Relaxed structures: amorphous SiO2/HfO2 with an oxide layer of 75% Yb and 25% Ca

Each slab has the added oxide between SiO2 below and HfO2 above. Learned potentials melted, quenched and relaxed it. DFT then relaxed only its middle, for up to 12 steps.

A slab (Ca2Hf24O107Si24Yb6), relaxed in r2SCAN:
163
Lattice="10.5 0 0 0 10.5 0 0 0 29" pbc="T T F"
O 9.89 1.242 5.225
O 2.17 0.05 5.265
O 4.675 0.869 5.29
O 7.197 1.579 5.467
O 4.207 8.718 5.627
O 5.341 3.475 5.746
Si 0.76 0.581 5.918
Si 3.661 10.243 5.895
Si 5.706 1.906 6.01
O 4.379 6.017 6.004
O 2.787 3.875 6.107
Si 8.631 1.666 6.218
Si 4.265 4.461 6.459
Si 4.683 7.5 6.617
O 0.191 9.733 6.624
O 1.183 1.843 6.843
O 8.65 3.185 6.807
O 0.354 4.46 6.775
O 6.298 7.531 6.879
Si 1.56 3.396 7.054
O 8.454 5.859 7.182
Si 9.352 4.511 7.411
O 8.646 0.603 7.46
O 3.704 10.429 7.52
O 5.608 1.663 7.627
Si 7.62 7.162 7.766
O 8.622 8.437 7.763
Si 9.533 9.768 7.767
O 3.813 7.754 7.973
O 4.452 4.374 8.084
Si 4.726 0.668 8.55
O 2.054 3.38 8.6
O 9.582 4.357 9.007
O 10.347 9.479 9.145
Si 3.265 4.367 9.182
O 7.043 6.896 9.257
O 2.703 5.856 9.378
Si 3.275 7.368 9.443
O 5.961 0.026 9.462
O 2.054 8.296 9.93
O 3.93 1.04 9.985
O 10.417 6.722 10.073
Si 0.422 8.294 10.159
Si 10.096 5.08 10.441
O 4.591 7.499 10.4
O 3.749 3.667 10.51
Si 6.02 6.667 10.49
O 5.678 5.102 10.569
Si 5.465 0.881 10.785
Ca 1.954 2.223 11.006
O 5.919 2.397 11.023
O 0.728 4.095 11.073
Si 5.209 3.815 11.545
O 8.989 5.061 11.642
O 0.077 8.992 11.56
O 6.656 7.218 11.88
O 5.73 0.005 12.12
O 8.417 10.496 12.127
O 0.327 1.101 12.327
Si 10 10.211 12.478
O 3.993 3.338 12.74
O 6.197 4.301 12.824
O 3.092 5.972 12.973
Si 7.151 0.299 13.123
Ca 10.137 3.219 13.12
Yb 7.689 5.771 13.11
Yb 5.534 8.343 13.372
O 7.154 1.793 13.601
Si 3.127 4.451 13.592
O 0.937 7.338 13.629
O 3.389 8.597 13.782
Si 2.509 7.216 13.938
O 1.745 3.744 14.037
O 9.974 9.499 13.955
O 6.866 9.636 14.181
O 6.182 6.689 14.606
O 8.991 6.954 14.562
Si 10.251 8.005 14.553
Yb 5.907 3.13 14.665
O 8.244 4.085 14.912
O 4.031 4.49 14.977
O 2.801 6.738 15.445
O 1.783 1.046 15.735
O 4.502 1.574 15.752
Yb 3.215 9.953 15.941
Yb 2.727 2.925 15.96
Hf 4.698 6.395 16.003
O 0.361 8.22 16.023
O 9.69 2.03 16.079
Si 8.433 3.005 16.199
Yb 7.97 5.996 16.308
O 4.807 8.413 16.35
O 7.015 2.2 16.351
O 6.002 4.778 16.503
Hf 0.574 1.137 17.324
O 8.598 4.037 17.469
Hf 5.478 1.547 17.618
O 1.426 2.938 17.6
O 1.745 9.858 17.611
O 6.6 6.944 17.764
O 9.252 6.918 17.79
O 4.199 10.385 17.85
O 4.023 3.162 17.87
O 4.027 6.173 17.907
O 9.641 10.165 17.919
Hf 0.149 8.411 17.992
O 6.7 10.481 18.198
Hf 5.577 8.713 18.272
Hf 5.455 4.67 18.474
O 6.427 2.845 18.85
O 1.651 8.013 19.255
O 1.492 1.228 19.361
Hf 2.563 3.042 19.378
O 1.704 4.856 19.44
Hf 2.85 10.227 19.413
Hf 8.297 10.182 19.434
Hf 8.281 3.489 19.473
Hf 2.792 6.413 19.513
Hf 8.111 6.792 19.468
O 6.955 5.135 19.666
O 7.023 8.519 19.703
O 9.028 1.576 19.796
O 4.215 8.516 19.788
O 4.026 1.409 19.899
O 9.509 8.498 19.887
O 4.192 4.861 20.026
O 9.396 5.062 19.98
O 2.978 3.222 21.562
O 8.229 3.216 21.558
O 2.971 6.731 21.566
O 8.223 6.726 21.559
O 2.969 10.229 21.563
O 8.22 10.226 21.557
O 0.257 3.223 21.75
O 5.506 3.224 21.75
O 0.249 6.725 21.758
O 5.498 6.726 21.76
O 0.247 10.227 21.757
O 5.497 10.225 21.759
Hf 4.385 1.476 22.046
Hf 9.635 1.475 22.043
Hf 4.389 4.973 22.047
Hf 9.64 4.971 22.041
Hf 9.634 8.476 22.043
Hf 4.383 8.477 22.051
Hf 1.722 3.223 23.145
Hf 6.974 3.221 23.142
Hf 1.72 6.726 23.148
Hf 6.973 6.723 23.144
Hf 1.718 10.227 23.147
Hf 6.97 10.224 23.143
O 3.013 1.476 23.52
O 8.263 1.47 23.516
O 3.017 4.974 23.516
O 8.268 4.97 23.51
O 3.012 8.481 23.523
O 8.264 8.476 23.514
O 0.571 1.479 23.572
O 5.823 1.477 23.571
O 0.577 4.973 23.571
O 5.829 4.972 23.571
O 0.571 8.476 23.571
O 5.824 8.475 23.574

A slab (Ca2Hf24O107Si24Yb6), relaxed in r2SCAN:
163
Lattice="10.5 0 0 0 10.5 0 0 0 29" pbc="T T F"
O 2.688 8.373 5.223
O 8.114 7.74 5.32
O 5.634 8.903 5.262
O 0.233 7.231 5.544
O 8.917 5.226 5.555
O 9.83 2.774 5.767
O 2.514 5.866 5.892
Si 4.132 8.754 5.924
O 1.936 1.716 6.043
O 7.098 3.295 5.971
Si 9.237 6.753 5.983
Si 1.753 7.309 6.07
Si 7.04 8.724 6.066
O 4.581 2.198 6.232
O 4.945 4.82 6.213
Si 8.638 3.799 6.268
O 7.721 10.191 6.286
O 3.812 10.216 6.532
O 10.269 0.332 6.639
Si 0.407 1.832 6.594
Si 5.612 3.394 6.636
Si 3.354 1.25 6.744
Si 3.883 5.871 6.788
O 4.424 7.41 6.812
Si 8.854 0.055 7.398
O 9.16 6.843 7.606
O 6.888 8.104 7.588
O 1.863 7.658 7.689
O 8.757 3.938 7.895
O 0.353 2.418 8.133
O 8.46 1.379 8.248
O 5.71 3.415 8.241
O 3.043 1.366 8.312
O 3.432 5.638 8.343
O 9.001 9.326 8.443
Si 8.254 7.881 8.46
Si 9.342 2.672 8.726
Si 2.546 6.866 8.968
O 3.421 8.035 9.679
Si 5.413 3.139 9.797
O 7.984 7.137 9.831
Si 2.888 1.76 9.897
O 1.433 6.399 10.019
O 3.806 3.115 10.079
O 5.997 1.683 10.291
O 9.455 2.666 10.333
O 5.605 9.478 10.456
O 1.442 1.907 10.557
O 5.392 6.79 10.625
O 6.147 4.277 10.686
O 3.65 0.625 10.793
Si 4.601 8.205 10.768
Si 5.243 0.452 11.043
Si 8.503 7.054 11.34
Si 0.035 1.98 11.411
Si 5.968 5.633 11.548
O 9.88 6.25 11.527
Si 0.902 6.792 11.484
O 10.085 0.388 11.688
O 8.619 8.606 11.781
O 0.734 8.407 11.894
O 7.445 6.105 12.141
O 4.101 8.357 12.268
Si 9.947 9.414 12.306
O 5.52 0.503 12.667
O 0.09 2.828 12.741
O 1.83 6.24 12.653
O 5.251 5.308 12.94
Yb 3.419 5.689 13.866
O 9.869 9.215 13.914
Ca 7.135 4.317 14.008
O 2.103 10.209 14.022
Si 5.909 1.254 14.115
Yb 3.996 9.361 14.064
O 5.527 2.821 14.25
Yb 1.129 7.836 14.292
O 7.448 1.032 14.479
Ca 0.66 3.34 14.796
O 3.213 7.554 14.782
O 0.06 6.145 14.877
O 2.836 4.074 15.012
O 4.853 0.556 15.141
O 10.48 1.039 15.257
Si 1.353 0.193 15.384
Yb 8.768 10.329 15.519
Yb 4.012 2.613 15.937
O 7.473 5.193 15.989
Yb 8.987 6.684 16.105
O 1.144 9.164 16.076
O 2.226 1.372 16.161
O 7.841 8.498 16.207
O 5.556 3.104 17.534
O 8.384 0.259 17.679
O 0.435 3.405 17.739
O 0.244 6.724 17.689
O 5.66 6.824 17.743
O 2.952 3.37 17.837
O 8.081 3.268 17.943
O 2.784 6.807 17.905
O 5.852 10.287 17.906
Hf 6.881 5.008 17.997
O 2.982 10.235 17.992
O 0.501 10.44 18.027
O 8.132 6.693 18.068
Hf 6.843 8.466 18.055
Hf 1.622 8.645 18.133
Hf 1.601 1.62 18.234
Hf 1.586 5.106 18.226
Hf 6.869 1.571 18.263
Hf 4.256 6.801 19.313
Hf 4.263 3.292 19.386
Hf 9.497 3.374 19.376
O 5.368 4.984 19.417
Hf 9.556 6.825 19.445
Hf 4.346 10.236 19.401
Hf 9.516 10.402 19.371
O 0.14 8.552 19.538
O 5.383 1.587 19.645
O 5.379 8.488 19.594
O 0.106 1.693 19.656
O 0.178 5.095 19.659
O 8.115 8.684 19.695
O 2.851 1.628 19.826
O 2.851 5.04 19.824
O 8.105 5.01 19.827
O 2.868 8.524 19.842
O 8.088 1.54 19.88
O 4.006 3.326 21.488
O 9.257 3.318 21.49
O 4.012 6.818 21.488
O 9.261 6.821 21.487
O 4.011 10.316 21.49
O 9.26 10.318 21.489
O 1.481 3.319 21.685
O 6.731 3.319 21.684
O 1.487 6.821 21.679
O 6.736 6.82 21.687
O 1.484 10.319 21.685
O 6.734 10.318 21.681
Hf 2.597 1.57 21.974
Hf 7.848 1.569 21.974
Hf 2.599 5.07 21.972
Hf 7.848 5.069 21.973
Hf 2.603 8.57 21.973
Hf 7.852 8.569 21.974
Hf 0.011 3.318 23.073
Hf 5.26 3.319 23.071
Hf 0.018 6.819 23.069
Hf 5.265 6.819 23.073
Hf 0.015 10.317 23.073
Hf 5.268 10.317 23.072
O 3.971 1.575 23.442
O 9.22 1.57 23.446
O 3.968 5.072 23.448
O 9.221 5.072 23.444
O 3.976 8.568 23.448
O 9.226 8.57 23.447
O 1.161 1.568 23.501
O 6.411 1.567 23.497
O 1.161 5.07 23.495
O 6.41 5.068 23.498
O 1.167 8.568 23.496
O 6.417 8.57 23.499

A slab (Ca2Hf24O107Si24Yb6), relaxed in r2SCAN:
163
Lattice="10.5 0 0 0 10.5 0 0 0 29" pbc="T T F"
O 8.064 9.692 5.355
O 6.904 7.275 5.596
O 8.141 2.042 5.796
O 1.685 6.778 5.866
O 9.667 7.594 5.87
O 1.143 9.414 5.86
O 4.306 6.373 5.992
Si 8.178 8.204 6.06
O 1.596 1.596 6.173
O 2.412 4.269 6.234
Si 8.206 0.493 6.349
Si 0.683 7.931 6.394
O 10.346 3.455 6.548
Si 2.838 5.842 6.519
Si 5.647 7.048 6.648
Si 0.858 0.258 6.742
Si 1.409 3.101 6.807
O 9.749 0.4 6.864
Si 8.802 3.103 6.873
O 8.108 4.556 7.048
O 6.993 0.261 7.444
O 5.395 8.51 7.378
O 7.948 8.412 7.681
O 6.148 6.028 7.796
O 0.767 7.976 8.024
O 2.857 6.079 8.113
Si 6.639 9.309 8.113
O 8.52 2.298 8.269
O 1.36 10.481 8.264
O 1.627 2.932 8.394
Si 7.375 5.182 8.365
O 4.082 1.214 8.931
O 3.883 3.87 8.984
Si 0.899 9.18 9.115
Si 3.07 2.497 9.274
O 6.852 3.969 9.299
O 8.366 6.03 9.365
Si 2.979 5.178 9.459
O 5.969 9.628 9.538
Si 7.594 2.601 9.635
Si 5.218 0.546 9.909
O 6.494 1.523 9.99
O 10.03 9.514 9.994
O 1.57 4.929 10.111
O 1.822 9.114 10.453
O 3.978 5.795 10.632
O 2.672 2.388 10.809
Ca 0.535 3.092 10.942
Si 8.555 6.239 10.973
O 8.293 2.936 11.136
Si 0.501 9.723 11.328
O 4.596 0.288 11.372
O 9.985 5.698 11.487
O 8.166 7.661 11.624
O 4.312 8.104 11.595
O 7.311 5.31 11.669
O 0.675 0.762 11.802
Si 3.583 6.681 11.921
O 2.023 6.788 12.186
Si 7.402 3.772 12.333
Si 4.391 9.552 12.392
Si 0.811 5.728 12.48
Ca 3.502 3.364 12.647
O 1.383 4.264 12.738
Yb 6.379 7.22 12.651
O 0.3 8.893 12.674
O 5.971 3.252 12.844
O 5.822 9.227 13.147
O 4.463 6.103 13.203
O 3.222 9.832 13.424
O 8.353 4.039 13.657
Yb 1.332 0.296 13.764
O 0.224 6.376 13.887
Yb 9.371 8.235 14.081
O 7.739 6.626 14.239
O 9.782 0.057 14.367
O 7.098 1.09 14.511
O 2.07 2.095 14.463
Si 8.007 5.127 14.862
Si 8.414 0.38 15.142
Yb 5.828 2.64 15.206
O 3.866 3.791 15.169
Yb 5.735 9.81 15.206
O 7.856 9.337 15.37
O 6.569 4.678 15.493
Yb 4.661 5.861 15.509
O 4.509 0.985 15.674
Si 2.433 3.096 15.663
O 4.915 7.969 15.737
Hf 0.985 6.171 15.768
O 1.334 4.251 15.896
O 9.177 5.082 16
O 10.269 7.847 15.981
O 2.783 6.682 16.392
O 8.704 1.25 16.465
O 2.583 2.369 17.148
O 5.602 2.469 17.462
Hf 4.105 1.011 17.646
O 3.048 9.73 17.595
O 5.579 9.819 17.574
O 5.271 6.239 17.655
Hf 4.289 8.081 17.652
O 0.409 6.167 17.764
O 0.335 9.845 17.768
Hf 9.711 8.029 17.904
O 10.34 2.756 17.984
Hf 9.489 4.614 17.972
Hf 9.466 0.832 18.206
O 8.367 6.592 18.415
O 8.382 9.437 18.409
O 7.704 4.195 18.647
O 2.618 4.426 19.127
Hf 6.541 6.052 19.125
Hf 1.557 2.745 19.15
Hf 6.437 2.754 19.211
O 2.83 7.788 19.16
Hf 1.734 9.738 19.188
O 2.712 1.077 19.286
O 7.819 1.23 19.273
Hf 1.708 6.12 19.336
Hf 6.666 9.917 19.252
O 5.711 8.02 19.552
O 5.317 0.967 19.662
O 0.107 4.597 19.738
O 0.275 8.005 19.664
O 0.274 0.945 19.776
O 5.464 4.459 19.791
O 1.375 2.74 21.341
O 6.631 2.737 21.349
O 1.38 6.236 21.341
O 6.631 6.23 21.346
O 1.375 9.734 21.34
O 6.625 9.74 21.348
O 4.101 2.736 21.535
O 9.351 2.74 21.545
O 4.103 6.236 21.543
O 9.352 6.24 21.538
O 4.099 9.739 21.543
O 9.345 9.737 21.533
Hf 5.216 0.989 21.832
Hf 10.461 0.987 21.821
Hf 5.218 4.486 21.829
Hf 10.466 4.491 21.826
Hf 5.213 7.988 21.829
Hf 10.465 7.99 21.823
Hf 2.628 2.736 22.925
Hf 7.879 2.737 22.936
Hf 2.627 6.236 22.929
Hf 7.881 6.237 22.931
Hf 2.625 9.736 22.928
Hf 7.879 9.736 22.93
O 1.328 0.987 23.294
O 6.582 0.991 23.308
O 9.023 0.982 23.349
O 1.33 4.492 23.304
O 3.772 4.482 23.348
O 6.582 4.486 23.307
O 1.332 7.989 23.298
O 6.584 7.986 23.299
O 3.77 0.991 23.353
O 9.025 4.492 23.354
O 3.773 7.986 23.354
O 9.026 7.989 23.351

A slab (Ca2Hf24O107Si24Yb6), relaxed in r2SCAN:
163
Lattice="10.5 0 0 0 10.5 0 0 0 29" pbc="T T F"
O 3.106 8.949 5.218
O 0.48 10.253 5.247
O 5.95 8.423 5.37
O 4.925 0.256 5.699
O 8.492 9.428 5.806
O 8.967 1.576 5.948
Si 4.584 9.181 5.896
Si 1.683 9.349 5.941
O 7.892 6.78 6.044
Si 9.61 0.079 6.126
Si 7.364 8.308 6.214
O 0.907 7.991 6.335
O 6.48 2.259 6.462
O 8.209 4.13 6.638
O 10.202 5.732 6.757
Si 5.309 1.259 6.903
Si 8.014 2.541 6.87
Si 8.597 5.654 6.988
O 3.987 2.076 7.271
O 2.145 10.183 7.253
Si 0.682 6.831 7.413
O 4.511 8.769 7.49
O 10.131 0.107 7.683
O 2.105 6.207 7.785
O 7.072 8.589 7.797
Si 1.116 0.447 8.246
O 5.833 0.377 8.166
O 1.533 2.036 8.231
O 8.243 2.182 8.442
Si 5.747 9.278 8.436
Si 3.064 2.583 8.47
O 3.358 4.165 8.537
O 8.265 6.064 8.538
O 0.012 7.313 8.818
Si 2.675 5.5 9.104
O 4.013 6.333 9.617
Si 9.123 6.917 9.582
O 1.108 10.482 9.827
Si 8.262 1.825 9.97
O 3.55 2.091 9.959
O 5.897 9.036 10.023
O 7.814 0.296 10.292
O 8.418 8.175 10.265
O 7.276 3.084 10.427
O 1.82 5.241 10.505
O 9.408 5.693 10.6
O 9.607 2.15 10.799
Si 7.353 9.291 10.81
Si 4.52 5.996 11.116
Si 4.114 2.712 11.328
O 4.488 4.322 11.31
Si 1.059 10.34 11.47
O 5.918 6.52 11.668
O 5.515 1.945 11.757
Si 6.844 2.875 11.933
Si 9.711 5.594 12.138
Si 1.979 5.762 12.103
O 3.348 6.614 12.09
O 0.054 9.271 12.123
O 2.548 10.28 12.115
O 0.624 1.273 12.374
O 0.561 6.506 12.437
O 7.164 9.216 12.397
Si 9.74 2.255 12.477
O 3.254 2.486 12.644
O 9.942 4.027 12.581
O 7.961 1.904 12.669
O 6.915 4.165 12.899
O 8.672 6.5 12.981
Ca 5.874 0.219 13.428
O 2.056 4.801 13.392
Hf 6.7 6.05 13.421
Hf 2.324 0.965 13.76
Yb 9.842 8.269 13.863
O 9.776 2.206 14.202
Yb 3.807 3.93 14.322
O 5.511 2.554 14.365
O 5.095 5.753 14.542
Yb 7.711 2.793 14.766
Yb 0.377 4.033 14.795
O 1.932 2.571 14.867
O 4.014 0.494 14.95
O 1.532 10.104 15.033
O 8.678 4.594 15.109
O 8.962 9.595 15.231
O 7.398 6.763 15.284
O 6.952 0.742 15.477
O 10.078 6.679 15.508
Si 8.691 5.982 15.953
O 3.674 8.071 16.139
Ca 0.001 0.875 16.244
Hf 5.212 1.868 16.238
Si 7.728 9.97 16.237
Yb 5.478 7.096 16.34
O 3.94 3.421 16.42
Hf 3.073 9.84 16.396
O 6.586 8.9 16.526
O 6.765 3.104 16.638
O 10.411 3.321 16.731
O 8.509 0.149 17.537
O 4.581 0.419 17.565
O 8.348 5.62 17.579
O 1.67 10.471 17.713
O 5.237 5.521 17.924
O 1.867 5.191 17.965
Hf 3.564 4.148 18.297
Hf 6.901 3.987 18.405
Hf 0.464 3.766 18.513
O 5.169 2.815 18.838
O 2.252 2.724 18.922
O 10.375 1.933 19.037
O 7.899 2.58 19.191
O 10.276 7.58 19.187
O 3.629 7.743 19.212
O 6.939 7.62 19.317
Hf 8.701 0.793 19.449
Hf 1.53 0.811 19.481
Hf 5.114 0.896 19.493
Hf 8.676 6.617 19.52
Yb 1.73 6.79 19.486
Hf 5.203 6.715 19.656
O 10.229 5.011 19.924
O 6.828 0.029 19.971
O 3.403 0.095 20.047
O 6.922 5.146 20.05
O 3.571 5.171 20.046
O 10.395 10.253 20.084
O 1.647 1.095 21.65
O 5.148 1.095 21.653
O 8.648 1.096 21.653
O 1.649 6.347 21.659
O 5.148 6.343 21.656
O 8.652 6.347 21.656
O 1.652 3.819 21.848
O 5.151 3.816 21.85
O 5.152 9.066 21.848
O 8.65 9.067 21.85
O 8.652 3.819 21.853
O 1.651 9.067 21.851
Hf 3.402 4.933 22.138
Hf 6.901 4.931 22.138
Hf 10.401 4.934 22.14
Hf 3.402 10.18 22.133
Hf 6.902 10.182 22.136
Hf 10.4 10.182 22.134
Hf 1.651 2.344 23.235
Hf 5.15 2.344 23.239
Hf 8.651 2.344 23.239
Hf 1.65 7.596 23.243
Hf 5.15 7.595 23.24
Hf 8.65 7.596 23.24
O 3.4 1.048 23.604
O 6.901 1.048 23.61
O 10.4 1.049 23.606
O 3.402 6.299 23.612
O 6.901 6.299 23.609
O 10.4 6.301 23.614
O 3.401 3.49 23.663
O 6.899 3.49 23.665
O 10.403 3.489 23.663
O 3.402 8.741 23.664
O 6.899 8.741 23.664
O 10.4 8.743 23.663

A slab (Ca2Hf24O107Si24Yb6), relaxed in r2SCAN:
163
Lattice="10.5 0 0 0 10.5 0 0 0 29" pbc="T T F"
O 5.563 3.87 5.344
O 8.309 4.967 5.358
O 2.836 3.386 5.578
O 0.028 6.51 5.617
O 0.514 9.245 5.733
O 0.252 3.848 5.841
O 1.137 1.319 6.036
Si 7.028 4.199 6.046
Si 9.777 5.136 6.08
O 6.629 0.207 6.238
Si 4.324 3.213 6.22
O 9.182 0.542 6.257
O 4.456 1.588 6.349
O 7.637 2.713 6.254
Si 1.472 2.885 6.315
Si 0.607 7.782 6.448
O 4.326 9.26 6.397
Si 0.201 0.11 6.569
Si 5.103 0.162 6.79
Si 7.81 1.194 6.754
O 2.194 7.564 6.766
O 6.644 5.121 7.341
Si 3.623 8.075 7.337
O 4.559 6.758 7.55
O 4.365 4.037 7.643
O 9.522 5.233 7.667
O 10.154 7.907 7.771
O 1.792 2.909 7.906
Si 5.218 5.362 8.109
O 0.399 10.289 8.19
O 5.194 0.178 8.398
O 7.838 1.337 8.356
O 3.38 8.829 8.762
Si 10.381 8.952 9.003
Si 1.53 3.792 9.243
Si 9.259 4.631 9.172
O 1.773 5.44 9.231
O 7.989 3.677 9.393
O 10.466 3.619 9.543
Si 4.065 10.142 9.462
Si 7.584 2.145 9.72
O 5.417 5.637 9.662
O 9.032 9.32 9.765
O 1.001 8.052 9.909
O 2.919 0.648 9.999
O 6.045 2.388 10.22
O 9.201 5.765 10.334
O 2.368 3.171 10.444
Si 1.664 6.625 10.372
O 8.407 1.24 10.825
O 4.925 9.71 10.755
O 3.241 6.666 10.99
Si 4.691 5.768 11.082
Si 2.643 1.748 11.21
Si 8.784 10.153 11.152
O 4.588 4.271 11.65
Si 5.448 2.72 11.72
O 0.847 6.13 11.705
O 7.378 9.444 11.736
Si 9.698 5.813 11.914
O 4.04 1.942 11.998
Si 5.858 10.072 12.013
O 10.005 9.924 12.102
O 5.48 6.644 12.197
O 1.528 1.473 12.297
O 6.209 1.091 12.379
O 8.838 6.903 12.708
O 6.556 3.39 12.778
O 9.72 4.508 12.869
Yb 3.615 7.72 13.13
O 5.303 9.19 13.216
Yb 7.088 7.788 13.321
Yb 0.742 0.071 13.688
Ca 1.381 4.457 13.67
Hf 7.439 1.925 13.903
Ca 5.363 4.935 13.912
O 2.426 9.225 13.939
O 3.104 5.85 14.026
O 8.83 0.506 14.248
O 7.013 6.228 14.811
O 0.282 6.182 14.915
Yb 8.907 5.264 14.97
O 8.392 3.184 15.103
O 4.705 7.52 15.061
O 6.124 1.61 15.211
O 7.598 8.89 15.194
O 0.988 1.408 15.435
O 10.202 9.228 15.533
Si 8.751 9.999 15.535
O 4.213 4.039 15.628
O 3.553 0.982 15.692
Yb 3.679 9.335 15.727
Hf 3.441 5.962 16.049
Hf 0.306 7.486 16.344
Si 2.115 1.132 16.544
Hf 4.811 2.386 16.467
Hf 6.613 7.512 16.502
O 2.371 7.75 16.547
O 1.822 5.047 16.752
O 8.743 6.914 16.798
O 8.545 0.399 16.898
O 5.513 9.296 16.905
Hf 8.476 2.659 17.083
O 9.582 4.356 17.143
O 5.246 6.052 17.072
O 6.548 3.399 17.234
O 2.14 10.151 17.283
O 2.522 2.395 17.497
Hf 0.953 3.719 17.904
O 10.289 2.001 18.013
O 5.296 1.403 18.262
O 0.454 7.439 18.364
O 6.608 7.67 18.548
Hf 5.744 9.957 18.731
Hf 2.117 8.661 18.796
Yb 9.248 5.969 18.868
O 3.528 7.217 18.923
Hf 9.345 0.516 19.049
O 7.948 2.104 19.01
Hf 5.205 6.304 19.079
Hf 6.172 3.064 19.199
O 4.548 4.374 19.348
O 0.409 4.684 19.473
O 7.385 4.773 19.473
O 3.95 9.688 19.463
O 0.48 9.892 19.464
O 7.644 9.978 19.469
O 2.284 0.775 21.104
O 5.789 0.772 21.103
O 9.288 0.776 21.104
O 2.293 6.025 21.117
O 5.792 6.024 21.117
O 9.295 6.029 21.123
O 2.288 3.498 21.308
O 5.791 3.497 21.305
O 9.291 3.501 21.312
O 2.293 8.745 21.301
O 5.791 8.743 21.301
O 9.292 8.748 21.309
Hf 0.541 4.616 21.605
Hf 4.041 4.613 21.597
Hf 7.541 4.615 21.602
Hf 0.543 9.863 21.585
Hf 4.042 9.861 21.583
Hf 7.54 9.861 21.587
Hf 2.288 2.023 22.692
Hf 5.789 2.023 22.69
Hf 9.288 2.023 22.693
Hf 2.294 7.278 22.699
Hf 5.792 7.277 22.7
Hf 9.294 7.28 22.705
O 0.536 0.728 23.06
O 4.039 0.73 23.055
O 7.538 0.728 23.06
O 0.539 3.17 23.126
O 4.039 3.171 23.121
O 7.538 3.17 23.125
O 0.549 5.982 23.08
O 4.044 5.982 23.072
O 7.542 5.982 23.077
O 0.546 8.426 23.119
O 4.043 8.427 23.12
O 7.54 8.425 23.121

A slab (Ca2Hf24O107Si24Yb6), relaxed in r2SCAN:
163
Lattice="10.5 0 0 0 10.5 0 0 0 29" pbc="T T F"
O 8.124 0.929 5.353
O 7.974 6.078 5.497
O 0.269 1.223 5.625
O 9.106 3.44 5.553
O 7.489 8.835 5.57
O 5.513 0.102 5.666
Si 9.298 1.867 5.991
Si 7.098 10.354 6.015
O 2.879 0.58 6.165
O 4.642 2.486 6.258
Si 8.251 4.642 6.275
O 5.643 7.14 6.29
Si 7.268 7.373 6.25
O 1.047 9.253 6.43
Si 1.318 0.357 6.545
Si 4.408 0.924 6.55
O 6.774 4.021 6.475
O 4.247 4.987 6.512
O 2.831 7.26 6.609
Si 5.257 3.793 6.944
Si 4.265 6.544 6.932
Si 1.547 7.996 7.336
O 7.22 0.104 7.627
O 9.171 1.807 7.611
O 0.276 7.023 7.618
O 9.016 5.047 7.665
O 8.074 7.434 7.684
O 4.71 0.629 8.139
O 1.049 0.831 8.082
Si 9.333 6.546 8.239
O 5.75 8.758 8.443
O 5.366 3.629 8.557
O 4.401 6.579 8.554
O 2.059 8.61 8.743
Si 6.03 10.327 8.68
Si 10.263 1.562 8.764
O 2.837 3.448 9.117
Si 5.352 7.551 9.431
O 0.431 2.87 9.524
Si 4.364 3.562 9.775
O 9.288 6.401 9.844
O 6.676 6.77 9.889
O 9.317 1.029 10.005
O 2.585 0.03 10.069
Si 1.762 9.154 10.186
O 4.659 2.031 10.285
O 6.291 10.392 10.294
Si 1.716 3.328 10.391
O 0.167 9.32 10.455
Si 3.496 1.098 10.794
Si 8.002 6.734 10.782
O 4.772 8.306 10.754
O 4.513 4.574 10.983
O 8.438 8.147 11.445
O 2.25 8.185 11.369
O 2.39 2.088 11.491
O 1.677 4.48 11.516
Si 5.468 9.602 11.486
Si 9.026 1.409 11.593
Si 9.738 9.048 11.761
O 4.269 0.193 11.933
O 7.511 1.963 11.943
O 7.641 5.686 11.952
O 10.094 2.363 12.239
O 9.093 10.407 12.36
Yb 3.554 4.857 12.828
Si 1.811 8.195 12.938
O 0.173 8.364 12.918
O 6.07 9.144 12.871
Ca 0.328 3.977 13.435
Si 6.857 5.938 13.373
O 5.252 6.219 13.402
O 4.707 2.751 13.472
Hf 6.686 2.627 13.574
O 2.382 6.8 13.564
Yb 3.227 1.135 13.695
O 2.578 9.418 13.683
O 7.213 4.498 14.158
O 7.67 7.048 14.196
Yb 4.524 8.235 14.356
Ca 7.76 9.404 14.438
O 2.386 4.298 14.664
O 4.765 0.096 14.773
O 7.7 1.605 14.892
O 10.434 5.748 14.883
O 0.287 2.534 15.334
Hf 1.733 5.992 15.611
Yb 8.543 5.888 15.738
O 2.95 1.409 15.811
O 5.988 8.493 15.787
O 9.546 10.03 15.921
O 3.196 7.504 15.977
Si 4.336 0.605 16.237
Hf 9.321 1.435 16.184
Hf 1.737 2.824 16.751
O 5.269 1.518 17.147
O 0.819 7.33 17.148
O 8.185 7.451 17.118
O 1.464 4.725 17.189
O 4.119 9.87 17.334
O 7.889 4.802 17.405
O 4.621 4.531 17.486
Hf 2.553 8.45 17.615
O 8.147 1.962 17.745
Hf 6.407 8.518 17.663
O 1.039 9.77 17.737
O 0.289 1.868 17.752
Hf 9.721 8.76 17.8
O 7.901 9.798 17.796
Yb 6.346 3.36 17.863
O 2.748 1.818 18.5
O 6.08 6.977 18.789
O 2.995 7.089 18.877
Hf 1.138 0.664 19.146
Hf 4.444 0.78 19.129
Hf 4.412 5.588 19.09
Yb 0.956 5.816 19.065
Hf 8.073 5.904 19.1
Hf 7.7 0.7 19.195
O 9.605 7.334 19.218
O 6.023 9.85 19.427
O 6.083 1.906 19.499
O 9.704 10.23 19.497
O 6.292 4.624 19.633
O 9.633 4.708 19.609
O 2.782 9.945 19.607
O 2.723 4.623 19.687
O 0.947 0.578 21.24
O 4.447 0.585 21.237
O 7.947 0.586 21.239
O 0.951 5.828 21.244
O 4.448 5.837 21.241
O 7.947 5.838 21.244
O 0.95 3.303 21.434
O 4.448 3.311 21.437
O 7.951 3.312 21.432
O 0.948 8.552 21.425
O 4.449 8.559 21.439
O 7.947 8.559 21.437
Hf 2.698 4.424 21.727
Hf 6.199 4.428 21.722
Hf 9.702 4.426 21.726
Hf 2.697 9.673 21.718
Hf 6.197 9.676 21.724
Hf 9.699 9.675 21.719
Hf 0.947 1.835 22.825
Hf 4.447 1.838 22.823
Hf 7.948 1.842 22.821
Hf 0.948 7.09 22.823
Hf 4.447 7.088 22.828
Hf 7.947 7.091 22.828
O 2.697 0.543 23.19
O 6.195 0.548 23.193
O 9.697 0.545 23.192
O 6.2 2.988 23.247
O 2.701 5.795 23.198
O 6.196 5.797 23.196
O 9.698 5.797 23.197
O 2.693 8.237 23.249
O 9.702 8.239 23.248
O 2.696 2.985 23.255
O 9.698 2.987 23.252
O 6.198 8.239 23.256
